Relaxed surfaces of InAsO4 (I41/amd)

Miller indices refer to the conventional cell with roughly a = 6.8 Å, c = 6.2 Å. A slab's termination, or an adsorbate's site, needn't be the most stable one. Unless it was free, the lattice is the bulk crystal's, which may come from another functional.

A (100) slab (6 As, 6 In and 24 O atoms), relaxed in r2SCAN+rVV10:
36
Lattice="6.2002 0 0 0 6.8048 0 0 0 23.6592" pbc="T T F"
O 2.664 1.701 7.155
O 3.536 5.104 7.155
O 5.056 0.472 8.299
As 3.866 1.701 8.32
O 5.056 2.931 8.299
O 1.145 3.874 8.299
As 2.334 5.104 8.32
O 1.145 6.333 8.299
In 0.866 1.701 8.483
In 5.334 5.104 8.483
O 2.839 1.701 9.694
O 3.361 5.104 9.694
O 0.37 1.701 10.576
O 5.83 5.104 10.576
O 4.323 0.436 11.83
In 2.367 1.701 11.83
As 5.438 1.701 11.83
O 4.323 2.966 11.83
O 1.877 3.839 11.83
As 0.762 5.104 11.83
In 3.833 5.104 11.83
O 1.877 6.368 11.83
O 0.37 1.701 13.083
O 5.83 5.104 13.083
O 2.839 1.701 13.965
O 3.361 5.104 13.965
In 0.866 1.701 15.176
In 5.334 5.104 15.176
As 3.866 1.701 15.34
As 2.334 5.104 15.34
O 5.056 0.472 15.36
O 5.056 2.931 15.36
O 1.145 3.874 15.36
O 1.145 6.333 15.36
O 2.664 1.701 16.504
O 3.536 5.104 16.504

A (110) slab (6 As, 6 In and 24 O atoms), relaxed in r2SCAN+rVV10:
36
Lattice="5.7239 0 0 -2.3659 5.2121 0 0 0 28.1472" pbc="T T F"
O 3.845 0.586 7.071
O 0.696 2.02 7.071
As -0.591 1.303 7.936
In 1.088 3.909 8.126
O -0.878 2.722 8.869
O 3.053 5.096 8.869
O 2.086 2.737 9.608
O 0.089 5.081 9.608
As 2.27 1.303 10.48
In -1.774 3.909 10.454
O 0.922 0.82 11.366
O 3.619 1.786 11.366
O -0.264 3.433 11.973
O 2.44 4.385 11.973
In -0.591 1.303 12.871
As 1.088 3.909 12.866
O 3.309 0.124 13.756
O 1.232 2.482 13.756
O 0.447 0.124 14.391
O 4.094 2.482 14.391
In 2.27 1.303 15.276
As -1.774 3.909 15.282
O 2.597 3.433 16.174
O -0.422 4.385 16.174
O 3.784 0.82 16.781
O 0.757 1.786 16.781
As -0.591 1.303 17.667
In 1.088 3.909 17.694
O -0.776 2.737 18.539
O 2.951 5.081 18.539
O 1.984 2.722 19.278
O 0.191 5.096 19.278
In -1.774 3.909 20.021
As 2.27 1.303 20.211
O 0.983 0.586 21.076
O 3.558 2.02 21.076

A (100) slab (10 As, 10 In and 40 O atoms), relaxed in r2SCAN+rVV10 with the first 16 atoms held:
60
Lattice="6.2002 0 0 0 6.8048 0 0 0 30.464" pbc="T T F"
O 0.351 1.701 13.087
O 5.849 5.104 13.087
O 2.749 1.701 13.975
O 3.451 5.104 13.975
O 5.001 0.444 15.232
In 0.775 1.701 15.232
As 3.875 1.701 15.232
O 5.001 2.958 15.232
O 1.199 3.846 15.232
As 2.325 5.104 15.232
In 5.425 5.104 15.232
O 1.199 6.361 15.232
O 2.749 1.701 16.489
O 3.451 5.104 16.489
O 0.351 1.701 17.377
O 5.849 5.104 17.377
O 2.663 1.701 7.153
O 3.537 5.104 7.153
O 5.053 0.471 8.3
As 3.863 1.701 8.319
O 5.053 2.931 8.3
O 1.147 3.874 8.3
As 2.337 5.104 8.319
O 1.147 6.333 8.3
In 0.862 1.701 8.482
In 5.338 5.104 8.482
O 2.832 1.701 9.69
O 3.368 5.104 9.69
O 0.36 1.701 10.577
O 5.84 5.104 10.577
O 4.308 0.44 11.836
In 2.343 1.701 11.824
As 5.428 1.701 11.833
O 4.308 2.963 11.836
O 1.892 3.842 11.836
As 0.773 5.104 11.833
In 3.858 5.104 11.824
O 1.892 6.365 11.836
O 4.308 0.44 18.628
In 2.343 1.701 18.64
As 5.428 1.701 18.631
O 4.308 2.963 18.628
O 1.892 3.842 18.628
As 0.773 5.104 18.631
In 3.858 5.104 18.64
O 1.892 6.365 18.628
O 0.36 1.701 19.887
O 5.84 5.104 19.887
O 2.832 1.701 20.774
O 3.368 5.104 20.774
In 0.862 1.701 21.982
In 5.338 5.104 21.982
As 3.863 1.701 22.145
As 2.337 5.104 22.145
O 5.053 0.471 22.164
O 5.053 2.931 22.164
O 1.147 3.874 22.164
O 1.147 6.333 22.164
O 2.663 1.701 23.311
O 3.537 5.104 23.311
